Relaxed structures from a DFT study of the Si vacancy at the C core of the basal 30° Shockley partial in SiC (P63mc)

They can include metastable forms and reference structures, such as a clean host or a free molecule. Learned potentials proposed many of the starting structures, and made any amorphous part.

The defect in the dipole's cell (C448Si447, charge -3, net moment 1 μB), relaxed in r2SCAN:
895
Lattice="19.1785 -20.1684 -0.681 18.2296 20.1684 0.7312 0 0 12.3107" pbc="T T T"
Si 20.813 -2.199 0.127
C 15.384 -0.338 0.061
C 17.269 -17.957 0.193
Si 20.836 -17.331 0.198
C 20.899 -5.354 0.24
Si 19.102 -4.727 0.227
C 19.055 -2.836 0.153
C 24.434 -2.799 0.181
Si 15.477 -2.219 0.191
Si 26.207 -2.136 0.194
C 15.551 -15.436 0.286
C 20.884 -15.44 0.25
Si 19.113 -14.809 0.261
C 19.139 -12.914 0.292
C 24.499 -12.923 0.313
Si 15.584 -12.289 0.327
Si 20.925 -12.289 0.292
C 15.593 -10.409 0.327
C 20.931 -10.397 0.302
Si 17.37 -9.773 0.303
Si 22.714 -9.761 0.322
C 17.366 -7.886 0.285
C 22.707 -7.859 0.316
Si 15.585 -7.263 0.301
Si 20.918 -7.242 0.283
C 15.57 -5.391 0.275
Si 13.786 -4.766 0.328
Si 24.473 -4.695 0.276
C 13.755 -2.907 0.308
C 13.805 -12.907 0.366
C 10.257 -10.395 0.433
C 26.286 -10.399 0.381
Si 12.037 -9.775 0.381
Si 28.072 -9.769 0.446
C 12.035 -7.901 0.364
Si 10.255 -7.287 0.431
Si 26.285 -7.21 0.39
C 10.249 -5.429 0.446
C 26.282 -5.297 0.357
Si 10.258 -2.349 0.406
C 28.067 -7.852 0.474
Si 8.482 -4.786 0.514
Si 29.897 -4.699 0.542
C 31.675 -5.349 0.595
C 8.479 -2.918 0.565
C 29.942 -2.8 0.603
C 3.222 -2.843 0.675
Si 5.007 -2.216 0.663
Si 31.755 -2.192 0.69
Si 8.646 0.241 0.656
C 5.062 -0.323 0.768
C 31.88 -0.297 0.838
Si 3.325 0.315 0.787
Si 35.423 0.321 0.84
Si 30.142 0.344 0.91
C 3.42 2.207 0.876
Si 7.054 2.788 0.939
C 8.838 2.118 0.991
C 30.202 2.242 1.025
Si 33.74 2.845 0.962
C 7.086 4.691 0.994
Si 5.306 5.339 0.963
Si 7.114 7.859 1.036
Si 28.479 2.971 1.141
Si 10.697 5.286 1.106
Si 32.017 5.374 1.07
C 10.688 7.213 1.116
C 12.491 4.674 1.235
C 28.489 4.826 1.163
Si 26.707 5.42 1.24
C 26.707 7.296 1.233
Si 12.472 7.845 1.193
Si 28.486 7.905 1.175
C 12.463 9.756 1.209
Si 24.927 10.401 1.233
C 24.931 12.279 1.232
Si 12.473 12.921 1.245
C 24.998 2.253 1.312
Si 12.502 2.757 1.308
C 17.862 4.723 1.345
C 23.181 4.753 1.318
Si 16.063 5.334 1.305
Si 21.398 5.37 1.335
C 16.05 7.241 1.271
C 21.383 7.264 1.305
Si 17.822 7.869 1.296
Si 23.151 7.897 1.283
C 17.817 9.764 1.289
C 23.15 9.776 1.268
Si 14.247 10.385 1.255
Si 19.595 10.397 1.292
C 14.254 12.292 1.28
C 19.605 12.292 1.303
Si 17.829 12.914 1.309
Si 23.163 12.912 1.277
C 17.855 14.805 1.342
C 23.178 14.793 1.311
Si 16.084 15.437 1.34
Si 21.417 15.434 1.344
Si 25.071 0.353 1.432
C 14.328 2.178 1.399
C 19.703 2.215 1.417
Si 17.901 2.828 1.408
Si 23.219 2.864 1.366
C 16.134 17.334 1.402
Si 17.927 17.964 1.421
C 23.345 -0.297 1.52
Si 19.799 0.318 1.523
C 18.003 19.86 1.5
C 18.061 -0.323 1.559
Si 14.427 0.278 1.57
C 19.928 -17.958 1.723
Si 18.167 -17.329 1.741
C 16.4 -2.852 1.73
C 21.733 -2.823 1.689
Si 18.145 -2.209 1.68
Si 23.499 -2.18 1.684
C 12.645 -0.361 1.695
C 18.213 -15.44 1.794
Si 16.446 -14.806 1.825
Si 21.794 -14.814 1.798
C 21.817 -12.914 1.828
Si 18.251 -12.29 1.836
Si 23.607 -12.293 1.85
C 18.26 -10.404 1.841
Si 20.039 -9.767 1.838
C 20.032 -7.873 1.824
Si 18.247 -7.251 1.817
C 18.229 -5.368 1.78
C 23.584 -5.333 1.817
Si 16.439 -4.737 1.793
Si 21.781 -4.716 1.772
C 27.209 -2.719 1.814
Si 12.833 -2.235 1.819
C 16.47 -12.916 1.856
Si 12.923 -12.276 1.917
C 12.928 -10.404 1.911
C 23.609 -10.394 1.867
Si 14.703 -9.773 1.87
Si 25.395 -9.759 1.911
C 14.698 -7.89 1.851
C 25.388 -7.845 1.917
Si 12.915 -7.271 1.893
Si 23.598 -7.229 1.859
C 12.898 -5.401 1.883
Si 27.192 -4.653 1.901
Si 9.364 -9.775 1.983
C 9.362 -7.906 1.976
Si 7.593 -7.275 2.034
Si 28.966 -7.224 2.03
C 28.977 -5.315 2.049
Si 11.122 -4.769 1.969
C 11.077 -2.867 2
C 7.598 -5.406 2.064
Si 5.844 -4.747 2.118
Si 7.668 -2.258 2.142
Si 29.052 -2.159 2.143
Si 32.584 -4.723 2.159
C 5.873 -2.856 2.181
C 32.634 -2.824 2.228
Si 2.354 -2.207 2.224
C 7.795 -0.367 2.24
Si 34.435 -2.201 2.268
C 2.416 -0.312 2.304
Si 0.669 0.32 2.322
Si 6.019 0.29 2.299
Si 27.635 0.55 2.345
C 34.522 -0.306 2.368
Si 32.764 0.329 2.403
C 6.118 2.18 2.447
Si 4.346 2.822 2.432
C 29.274 -0.293 2.455
C 32.844 2.218 2.496
C 4.391 4.717 2.487
Si 9.783 2.72 2.612
Si 31.092 2.861 2.566
C 9.788 4.649 2.617
C 31.124 4.748 2.615
Si 8.004 5.307 2.555
C 8.006 7.226 2.581
Si 9.795 7.846 2.645
C 27.619 2.368 2.704
Si 29.368 5.418 2.695
C 13.373 7.23 2.746
C 29.375 7.293 2.706
C 9.786 9.759 2.674
Si 11.569 10.391 2.738
Si 25.849 2.918 2.822
C 15.187 4.71 2.847
C 25.826 4.79 2.797
Si 13.386 5.316 2.775
Si 24.05 5.396 2.842
C 18.72 7.254 2.841
C 24.042 7.281 2.82
Si 15.15 7.857 2.798
Si 20.489 7.882 2.841
Si 25.815 7.904 2.779
C 15.143 9.758 2.8
C 20.486 9.77 2.829
C 25.814 9.775 2.764
Si 16.924 10.39 2.825
Si 22.262 10.403 2.812
C 11.569 12.304 2.768
C 16.933 12.291 2.842
C 22.27 12.291 2.818
Si 15.154 12.913 2.829
Si 20.499 12.916 2.843
C 11.601 2.134 2.871
C 22.357 2.23 2.923
Si 15.223 2.81 2.925
Si 20.57 2.845 2.942
C 20.526 4.736 2.885
Si 18.737 5.355 2.877
C 15.18 14.808 2.863
C 20.52 14.802 2.877
Si 18.754 15.436 2.892
C 26.055 -0.246 2.987
Si 22.444 0.335 3.038
C 17.035 2.203 2.959
C 18.797 17.33 2.951
C 15.406 -0.339 3.109
C 20.707 -0.311 3.081
Si 17.142 0.304 3.071
C 19.057 -2.836 3.233
Si 20.813 -2.198 3.207
C 17.269 -17.957 3.271
Si 20.838 -17.332 3.273
C 20.885 -15.441 3.327
Si 19.114 -14.809 3.338
C 15.567 -5.383 3.35
C 20.899 -5.354 3.319
Si 19.103 -4.727 3.306
C 13.748 -2.875 3.347
C 24.45 -2.786 3.258
Si 15.49 -2.222 3.256
Si 26.235 -2.117 3.277
Si 11.799 0.245 3.283
C 15.551 -15.436 3.364
C 13.806 -12.907 3.444
C 19.139 -12.915 3.369
C 24.497 -12.92 3.39
Si 15.585 -12.288 3.403
Si 20.925 -12.289 3.369
C 15.593 -10.409 3.403
C 20.932 -10.398 3.38
Si 17.369 -9.771 3.38
Si 22.714 -9.762 3.4
C 12.034 -7.903 3.443
C 17.364 -7.883 3.361
C 22.706 -7.861 3.393
Si 15.582 -7.259 3.379
Si 20.918 -7.242 3.361
C 26.284 -5.296 3.432
Si 13.783 -4.754 3.396
Si 24.479 -4.688 3.353
C 10.256 -10.394 3.513
C 26.287 -10.399 3.458
Si 12.037 -9.776 3.458
Si 28.072 -9.768 3.523
Si 10.255 -7.286 3.501
Si 26.286 -7.21 3.466
C 10.25 -5.425 3.516
C 28.067 -7.851 3.55
Si 8.484 -4.787 3.603
Si 29.895 -4.7 3.624
Si 10.241 -2.317 3.63
C 31.674 -5.349 3.674
C 8.477 -2.919 3.67
C 3.222 -2.843 3.748
C 29.937 -2.802 3.693
Si 5.007 -2.217 3.737
Si 31.75 -2.188 3.775
C 5.076 -0.324 3.814
Si 3.331 0.314 3.847
C 31.861 -0.293 3.934
Si 8.597 0.262 3.867
Si 35.425 0.321 3.919
Si 30.102 0.352 4.005
C 3.423 2.205 3.951
Si 7.042 2.802 4.024
Si 33.74 2.845 4.04
Si 5.303 5.343 4.042
C 8.808 2.142 4.081
C 30.204 2.24 4.109
C 7.079 4.7 4.072
Si 32.018 5.374 4.148
Si 7.113 7.86 4.116
C 10.218 -0.507 4.169
Si 28.473 2.927 4.228
C 28.485 4.801 4.245
Si 10.7 5.293 4.188
C 10.689 7.218 4.192
C 12.502 4.694 4.306
Si 26.709 5.415 4.318
C 16.052 7.246 4.348
C 26.708 7.293 4.311
Si 12.474 7.851 4.27
Si 28.485 7.907 4.254
C 12.464 9.759 4.285
C 23.149 9.776 4.346
Si 14.248 10.387 4.333
Si 24.927 10.402 4.311
C 24.93 12.28 4.311
Si 12.473 12.922 4.323
C 24.998 2.262 4.387
Si 12.528 2.788 4.406
Si 23.219 2.865 4.442
C 17.863 4.725 4.422
C 23.18 4.754 4.395
Si 16.067 5.341 4.388
Si 21.398 5.371 4.413
C 21.382 7.264 4.383
Si 17.823 7.871 4.373
Si 23.15 7.897 4.361
C 17.818 9.765 4.366
Si 19.596 10.398 4.37
C 14.254 12.293 4.357
C 19.605 12.293 4.381
Si 17.83 12.914 4.387
Si 23.163 12.912 4.354
C 17.856 14.805 4.421
C 23.177 14.793 4.386
Si 16.085 15.437 4.418
Si 21.416 15.434 4.421
Si 25.11 0.37 4.494
C 14.357 2.192 4.471
C 19.705 2.216 4.495
Si 17.905 2.83 4.491
C 16.135 17.334 4.48
Si 17.927 17.964 4.5
C 18.059 -0.32 4.634
C 23.365 -0.288 4.582
Si 14.535 0.289 4.646
Si 19.798 0.319 4.6
C 18.003 19.859 4.581
C 12.844 -0.359 4.713
C 19.932 -17.96 4.8
Si 18.169 -17.33 4.818
Si 21.783 -4.714 4.849
C 16.393 -2.847 4.806
C 21.737 -2.819 4.766
Si 18.141 -2.206 4.757
Si 23.503 -2.172 4.757
C 18.214 -15.441 4.872
Si 16.446 -14.806 4.903
Si 21.791 -14.811 4.876
C 16.47 -12.915 4.934
C 21.815 -12.912 4.906
Si 18.251 -12.29 4.913
Si 23.606 -12.292 4.928
C 18.26 -10.404 4.918
C 23.609 -10.393 4.945
Si 14.707 -9.776 4.948
Si 20.038 -9.767 4.916
C 14.707 -7.899 4.928
C 20.031 -7.873 4.901
Si 18.245 -7.25 4.895
Si 23.598 -7.228 4.935
C 18.226 -5.367 4.857
C 23.584 -5.333 4.891
Si 16.435 -4.733 4.873
C 27.199 -2.729 4.895
Si 12.887 -2.243 4.904
Si 12.924 -12.274 4.994
C 12.929 -10.401 4.989
Si 25.394 -9.757 4.988
C 25.388 -7.842 4.994
Si 12.93 -7.282 4.968
C 12.93 -5.426 4.955
Si 11.161 -4.827 5.041
Si 27.189 -4.657 4.98
Si 9.367 -9.768 5.062
C 9.367 -7.893 5.056
Si 7.593 -7.272 5.114
Si 28.966 -7.225 5.109
C 7.595 -5.404 5.144
C 28.975 -5.319 5.128
C 11.175 -3.003 5.054
Si 5.838 -4.75 5.197
Si 32.585 -4.724 5.236
Si 7.618 -2.242 5.225
Si 29.023 -2.148 5.222
C 5.85 -2.866 5.259
C 32.639 -2.827 5.304
Si 2.363 -2.207 5.304
Si 34.437 -2.202 5.345
C 7.621 -0.353 5.327
C 2.439 -0.312 5.383
C 34.527 -0.306 5.443
Si 0.68 0.318 5.401
Si 5.941 0.308 5.387
C 29.162 -0.262 5.515
Si 32.775 0.33 5.472
C 6.096 2.195 5.526
Si 4.338 2.833 5.511
C 32.848 2.22 5.574
Si 31.096 2.863 5.641
C 4.384 4.724 5.564
Si 8.007 5.31 5.635
Si 9.814 2.735 5.684
C 9.793 4.662 5.692
C 31.126 4.749 5.692
C 8.005 7.23 5.66
Si 9.794 7.849 5.725
C 27.59 2.372 5.777
Si 29.37 5.42 5.764
C 13.376 7.246 5.819
C 29.377 7.294 5.781
C 9.786 9.762 5.751
C 25.816 9.778 5.841
Si 11.57 10.391 5.817
C 11.57 12.304 5.846
C 10.261 -0.498 5.903
C 11.636 2.161 5.918
Si 25.834 2.928 5.897
C 15.188 4.719 5.926
C 25.82 4.797 5.876
Si 13.388 5.334 5.859
Si 24.047 5.4 5.92
C 18.719 7.254 5.92
C 24.041 7.284 5.898
Si 15.151 7.863 5.876
Si 20.489 7.882 5.92
Si 25.816 7.905 5.856
C 15.146 9.763 5.878
C 20.486 9.77 5.907
Si 16.925 10.392 5.903
Si 22.262 10.404 5.89
C 16.934 12.292 5.92
C 22.27 12.293 5.896
Si 15.154 12.913 5.907
Si 20.499 12.916 5.922
C 15.181 14.808 5.94
C 25.948 -0.283 6.044
C 17.039 2.209 6.039
C 22.36 2.23 6.002
Si 15.219 2.817 6.018
Si 20.571 2.844 6.022
C 20.526 4.736 5.963
Si 18.736 5.355 5.957
C 20.522 14.804 5.956
Si 18.755 15.437 5.97
C 18.801 17.332 6.029
Si 22.453 0.336 6.108
Si 27.589 0.554 6.14
C 15.437 -0.324 6.204
C 20.709 -0.31 6.158
Si 11.916 0.256 6.232
Si 17.151 0.309 6.162
C 17.269 -17.958 6.349
C 19.055 -2.834 6.31
C 24.433 -2.798 6.337
Si 15.485 -2.207 6.344
Si 20.813 -2.197 6.284
Si 26.207 -2.136 6.349
Si 20.84 -17.333 6.353
C 15.551 -15.436 6.442
C 20.885 -15.441 6.405
Si 19.115 -14.809 6.416
C 19.14 -12.914 6.447
Si 20.926 -12.289 6.447
C 17.365 -7.884 6.44
Si 20.918 -7.242 6.438
C 15.569 -5.385 6.429
C 20.899 -5.353 6.395
Si 19.102 -4.725 6.383
Si 24.473 -4.694 6.431
C 13.755 -2.879 6.441
C 13.805 -12.907 6.522
C 24.496 -12.921 6.467
Si 15.584 -12.288 6.482
C 15.593 -10.407 6.483
C 20.932 -10.398 6.457
C 26.285 -10.394 6.534
Si 12.037 -9.771 6.537
Si 17.369 -9.771 6.459
Si 22.714 -9.761 6.477
C 12.034 -7.896 6.52
C 22.707 -7.859 6.471
Si 15.583 -7.257 6.457
Si 26.285 -7.21 6.545
C 26.282 -5.296 6.512
Si 13.787 -4.741 6.474
Si 10.274 -2.285 6.531
C 10.258 -10.394 6.589
Si 28.072 -9.767 6.602
C 28.067 -7.851 6.629
Si 10.258 -7.273 6.588
C 10.257 -5.407 6.6
Si 8.492 -4.771 6.67
Si 29.897 -4.699 6.697
C 8.499 -2.899 6.714
C 31.675 -5.349 6.751
C 3.227 -2.842 6.832
C 29.941 -2.8 6.758
Si 5.015 -2.215 6.824
Si 31.755 -2.192 6.845
Si 8.704 0.265 6.771
C 5.085 -0.323 6.926
Si 3.338 0.314 6.945
C 31.88 -0.297 6.993
Si 35.423 0.321 6.996
C 3.425 2.205 7.032
Si 30.142 0.344 7.066
C 8.837 2.134 7.134
Si 7.064 2.793 7.091
Si 33.74 2.845 7.118
C 7.08 4.697 7.147
Si 5.306 5.34 7.118
C 30.201 2.241 7.181
Si 32.017 5.374 7.226
Si 7.109 7.866 7.193
Si 28.478 2.971 7.297
C 28.489 4.826 7.319
Si 10.696 5.299 7.273
C 10.686 7.227 7.269
Si 28.487 7.906 7.331
C 12.502 4.721 7.37
Si 26.707 5.421 7.395
C 16.049 7.246 7.428
C 26.707 7.296 7.389
Si 12.472 7.847 7.35
Si 23.151 7.897 7.439
C 12.465 9.758 7.364
C 17.818 9.765 7.444
C 23.15 9.776 7.424
Si 14.248 10.387 7.412
Si 19.595 10.398 7.448
Si 24.927 10.402 7.389
C 14.254 12.293 7.435
C 24.93 12.28 7.389
Si 12.473 12.921 7.401
Si 23.163 12.913 7.434
C 14.335 2.202 7.546
C 24.997 2.253 7.468
Si 12.483 2.79 7.503
Si 23.218 2.864 7.523
C 17.861 4.725 7.503
C 23.18 4.753 7.474
Si 16.062 5.34 7.47
Si 21.397 5.37 7.492
C 21.382 7.264 7.461
Si 17.821 7.871 7.453
C 19.605 12.293 7.459
Si 17.83 12.914 7.465
C 17.855 14.806 7.498
C 23.18 14.794 7.469
Si 16.084 15.438 7.496
Si 21.419 15.435 7.501
Si 25.07 0.353 7.589
C 19.705 2.216 7.575
Si 17.903 2.83 7.571
C 16.134 17.334 7.558
Si 17.927 17.964 7.578
C 12.774 -0.359 7.691
C 18.06 -0.321 7.721
C 23.343 -0.297 7.677
Si 14.423 0.288 7.711
Si 19.797 0.319 7.683
C 18.002 19.86 7.656
C 21.732 -2.822 7.846
Si 18.141 -2.206 7.836
Si 23.498 -2.18 7.841
C 19.93 -17.958 7.878
Si 18.169 -17.329 7.896
C 18.214 -15.44 7.949
C 18.228 -5.367 7.935
Si 16.438 -4.733 7.949
Si 21.78 -4.716 7.928
C 16.397 -2.849 7.885
Si 16.447 -14.806 7.98
Si 21.795 -14.815 7.953
C 16.47 -12.915 8.011
C 21.816 -12.914 7.984
Si 18.252 -12.29 7.991
Si 23.606 -12.292 8.005
C 18.26 -10.404 7.996
C 23.609 -10.392 8.022
Si 14.702 -9.768 8.025
Si 20.039 -9.766 7.993
C 14.695 -7.884 8.005
C 20.032 -7.872 7.979
Si 12.913 -7.254 8.046
Si 18.247 -7.25 7.972
Si 23.597 -7.228 8.014
C 12.898 -5.38 8.03
C 23.583 -5.332 7.972
C 27.208 -2.719 7.969
Si 12.832 -2.123 7.985
Si 12.923 -12.274 8.072
C 12.928 -10.402 8.066
Si 9.366 -9.77 8.137
Si 25.394 -9.757 8.066
C 9.364 -7.9 8.128
C 25.388 -7.843 8.073
Si 11.127 -4.718 8.123
Si 27.192 -4.653 8.057
C 11.079 -2.795 8.149
Si 7.595 -7.268 8.188
Si 28.967 -7.224 8.186
C 7.606 -5.398 8.216
C 28.977 -5.315 8.205
Si 5.853 -4.74 8.274
Si 32.584 -4.723 8.315
C 5.892 -2.848 8.337
Si 7.701 -2.245 8.304
Si 29.052 -2.159 8.298
C 32.634 -2.824 8.383
Si 2.357 -2.206 8.38
Si 34.434 -2.201 8.424
C 7.868 -0.355 8.391
C 2.421 -0.312 8.457
C 34.521 -0.306 8.523
Si 0.672 0.319 8.476
Si 6.061 0.292 8.456
Si 27.634 0.55 8.501
C 29.274 -0.293 8.61
Si 32.763 0.329 8.558
C 6.129 2.182 8.602
Si 4.354 2.82 8.587
C 4.392 4.717 8.643
C 32.844 2.218 8.652
Si 31.092 2.861 8.722
Si 7.997 5.327 8.708
C 7.993 7.244 8.736
Si 9.824 2.737 8.76
C 9.752 4.689 8.764
C 31.124 4.748 8.77
Si 9.79 7.846 8.803
C 9.785 9.762 8.83
C 27.619 2.368 8.859
Si 13.375 5.311 8.938
Si 29.369 5.418 8.85
C 13.372 7.234 8.905
C 29.376 7.293 8.861
Si 25.816 7.905 8.934
C 25.816 9.776 8.919
Si 11.569 10.39 8.895
C 11.57 12.303 8.924
C 11.55 2.305 8.957
Si 25.849 2.918 8.978
C 15.183 4.709 9.007
C 20.524 4.736 9.042
C 25.826 4.79 8.952
Si 18.735 5.355 9.035
Si 24.05 5.397 8.997
C 18.719 7.254 8.998
C 24.042 7.281 8.975
Si 15.146 7.857 8.957
Si 20.488 7.882 8.998
C 15.144 9.759 8.956
C 20.486 9.77 8.985
Si 16.923 10.391 8.981
Si 22.262 10.404 8.968
C 16.933 12.291 8.998
C 22.269 12.292 8.974
Si 15.154 12.913 8.985
Si 20.499 12.916 8.999
C 15.18 14.809 9.018
C 20.52 14.803 9.033
Si 18.755 15.437 9.048
C 26.055 -0.246 9.142
C 17.029 2.203 9.116
C 22.355 2.23 9.08
Si 15.204 2.8 9.082
Si 20.567 2.844 9.1
C 18.799 17.331 9.106
C 20.7 -0.312 9.241
Si 17.119 0.303 9.233
Si 22.44 0.335 9.196
C 15.391 -0.343 9.264
C 17.269 -17.957 9.425
Si 20.84 -17.332 9.428
C 19.052 -2.835 9.39
C 24.45 -2.786 9.413
Si 15.473 -2.216 9.41
Si 20.809 -2.198 9.364
Si 26.235 -2.117 9.433
C 15.552 -15.436 9.518
C 20.886 -15.441 9.483
Si 19.115 -14.809 9.493
C 19.14 -12.915 9.524
C 24.494 -12.917 9.547
Si 20.925 -12.289 9.524
C 20.932 -10.398 9.535
Si 17.369 -9.771 9.535
C 17.364 -7.883 9.516
C 22.706 -7.86 9.549
Si 15.582 -7.256 9.534
Si 20.917 -7.242 9.516
C 15.566 -5.382 9.504
C 20.898 -5.354 9.475
Si 13.782 -4.74 9.544
Si 19.101 -4.726 9.462
Si 24.479 -4.688 9.508
C 13.742 -2.874 9.499
C 13.806 -12.907 9.599
Si 15.585 -12.288 9.558
C 15.593 -10.408 9.557
C 26.285 -10.395 9.616
Si 12.038 -9.772 9.612
Si 22.714 -9.762 9.555
C 12.036 -7.898 9.595
Si 26.286 -7.21 9.622
C 26.284 -5.296 9.588
C 10.257 -10.393 9.666
Si 28.072 -9.768 9.679
C 28.067 -7.851 9.707
Si 10.258 -7.277 9.65
C 10.257 -5.417 9.663
C 31.674 -5.349 9.829
Si 8.493 -4.774 9.757
Si 29.895 -4.7 9.78
C 8.499 -2.912 9.827
C 29.937 -2.802 9.848
Si 10.286 -2.264 9.829
C 3.227 -2.841 9.902
Si 5.016 -2.214 9.89
Si 31.75 -2.188 9.93
C 5.086 -0.32 9.961
Si 3.338 0.315 9.997
C 31.86 -0.293 10.089
Si 8.641 0.299 10.053
Si 35.425 0.321 10.073
C 3.427 2.206 10.105
Si 30.102 0.352 10.16
C 8.813 2.168 10.237
Si 7.05 2.81 10.178
Si 33.74 2.845 10.194
C 7.074 4.708 10.227
Si 5.302 5.346 10.198
C 30.204 2.24 10.264
Si 10.701 5.277 10.329
Si 32.018 5.374 10.303
C 10.687 7.215 10.348
Si 7.109 7.865 10.27
Si 28.473 2.928 10.383
C 28.485 4.801 10.4
Si 12.47 7.842 10.429
Si 28.486 7.908 10.408
C 12.464 9.755 10.443
C 24.997 2.262 10.542
Si 12.462 2.697 10.471
C 12.499 4.674 10.47
Si 16.059 5.334 10.543
Si 26.71 5.415 10.473
C 16.049 7.242 10.507
C 21.383 7.264 10.538
C 26.709 7.293 10.466
Si 17.82 7.869 10.53
Si 23.151 7.897 10.516
C 17.817 9.764 10.522
C 23.15 9.776 10.501
Si 14.247 10.385 10.489
Si 19.595 10.397 10.525
Si 24.927 10.403 10.465
C 14.254 12.292 10.513
C 19.605 12.292 10.536
C 24.931 12.282 10.464
Si 12.473 12.921 10.478
Si 17.829 12.914 10.543
Si 23.164 12.914 10.508
C 23.18 14.796 10.54
C 10.092 -0.605 10.627
Si 25.11 0.37 10.649
C 14.322 2.163 10.615
Si 17.896 2.825 10.645
Si 23.219 2.865 10.597
C 17.859 4.722 10.58
C 23.18 4.754 10.55
Si 21.398 5.371 10.568
C 17.855 14.805 10.576
Si 16.085 15.437 10.573
Si 21.419 15.435 10.575
C 16.135 17.334 10.635
C 23.364 -0.288 10.737
C 19.699 2.214 10.653
Si 17.927 17.964 10.655
C 18.003 19.859 10.734
C 18.038 -0.323 10.798
Si 14.421 0.255 10.761
Si 19.784 0.317 10.76
C 21.736 -2.82 10.921
Si 18.132 -2.208 10.914
Si 23.503 -2.173 10.912
C 19.932 -17.959 10.955
Si 18.169 -17.33 10.973
C 18.214 -15.44 11.027
Si 21.79 -14.809 11.032
Si 18.245 -7.251 11.049
C 18.224 -5.367 11.013
C 23.584 -5.333 11.047
Si 16.432 -4.735 11.027
Si 21.782 -4.715 11.004
C 16.384 -2.849 10.965
C 12.822 -0.483 10.996
Si 16.446 -14.806 11.058
C 16.47 -12.915 11.089
C 21.814 -12.911 11.062
Si 12.924 -12.274 11.148
Si 18.251 -12.29 11.068
Si 23.606 -12.292 11.084
C 12.929 -10.402 11.143
C 18.26 -10.404 11.073
C 23.609 -10.393 11.102
Si 14.708 -9.777 11.102
Si 20.038 -9.767 11.071
Si 25.394 -9.757 11.145
C 14.709 -7.902 11.083
C 20.031 -7.873 11.057
Si 12.933 -7.284 11.122
Si 23.598 -7.228 11.091
C 12.935 -5.432 11.11
Si 27.189 -4.657 11.135
C 27.199 -2.729 11.05
Si 12.876 -2.264 11.068
Si 9.367 -9.768 11.214
C 9.367 -7.894 11.205
C 25.388 -7.843 11.151
Si 11.16 -4.842 11.198
C 11.175 -3.038 11.24
Si 7.594 -7.272 11.265
Si 28.966 -7.226 11.264
C 7.595 -5.407 11.294
C 28.975 -5.319 11.283
Si 5.841 -4.747 11.351
Si 32.585 -4.724 11.391
C 5.854 -2.863 11.415
Si 7.628 -2.232 11.372
Si 29.023 -2.148 11.377
C 32.639 -2.827 11.459
Si 2.362 -2.206 11.456
Si 34.437 -2.202 11.5
C 2.438 -0.311 11.532
C 7.598 -0.337 11.494
Si 5.926 0.315 11.544
C 34.528 -0.306 11.598
Si 0.679 0.318 11.553
Si 32.775 0.33 11.627
C 29.163 -0.262 11.671
C 6.094 2.201 11.682
C 32.848 2.22 11.729
Si 4.337 2.836 11.667
C 4.383 4.727 11.722
Si 9.806 2.725 11.827
Si 31.096 2.863 11.796
C 9.792 4.653 11.849
C 31.126 4.75 11.847
Si 8.008 5.307 11.785
C 8.005 7.228 11.813
C 27.591 2.372 11.932
Si 29.37 5.421 11.919
C 29.377 7.294 11.935
Si 9.795 7.843 11.876
C 9.786 9.759 11.908
C 25.821 4.797 12.031
Si 13.377 5.303 12.003
C 13.372 7.227 11.985
Si 15.146 7.855 12.033
Si 25.816 7.905 12.01
C 15.143 9.758 12.034
C 25.816 9.778 11.996
Si 11.569 10.389 11.972
Si 22.262 10.404 12.045
C 11.57 12.303 12.002
C 11.614 2.124 12.077
Si 15.198 2.791 12.144
Si 25.835 2.929 12.052
C 15.18 4.699 12.083
C 20.526 4.735 12.118
Si 18.736 5.354 12.11
Si 24.047 5.4 12.074
C 18.72 7.253 12.075
C 24.041 7.284 12.053
Si 20.489 7.882 12.075
C 20.486 9.77 12.062
Si 16.923 10.39 12.058
C 16.933 12.29 12.076
C 22.271 12.293 12.05
Si 15.154 12.912 12.062
Si 20.499 12.916 12.076
C 15.181 14.807 12.095
C 20.522 14.804 12.109
Si 18.756 15.437 12.125
C 10.188 -0.562 12.201
C 25.949 -0.283 12.198
C 17.023 2.201 12.195
C 22.359 2.23 12.157
Si 20.569 2.844 12.175
C 18.801 17.332 12.183
C 20.708 -0.312 12.312
Si 11.842 0.219 12.304
Si 17.118 0.302 12.322
Si 22.452 0.335 12.262
Si 27.59 0.554 12.295
